Relaxed crystal structures

Na4Mg3Te (P321), relaxed in r2SCAN:
{"group": "P321", "cell": {"a": 5.252, "c": 11.471}, "sites": [["Te", "1a", 0, 0, 0], ["Na", "2d", "1/3", "2/3", 0.094], ["Na", "2c", 0, 0, 0.2687], ["Mg", "3f", 0.3447, 0, 0.5]]}

Ca4Mg3Hg (Im-3m), relaxed in r2SCAN:
{"group": "Im-3m", "cell": {"a": 7.807}, "sites": [["Hg", "2a", 0, 0, 0], ["Mg", "6b", 0, 0.5, 0.5], ["Ca", "8c", 0.25, 0.25, 0.25]]}

Sr4Mg3Hg (Im-3m), relaxed in r2SCAN:
{"group": "Im-3m", "cell": {"a": 8.26}, "sites": [["Hg", "2a", 0, 0, 0], ["Mg", "6b", 0, 0.5, 0.5], ["Sr", "8c", 0.25, 0.25, 0.25]]}
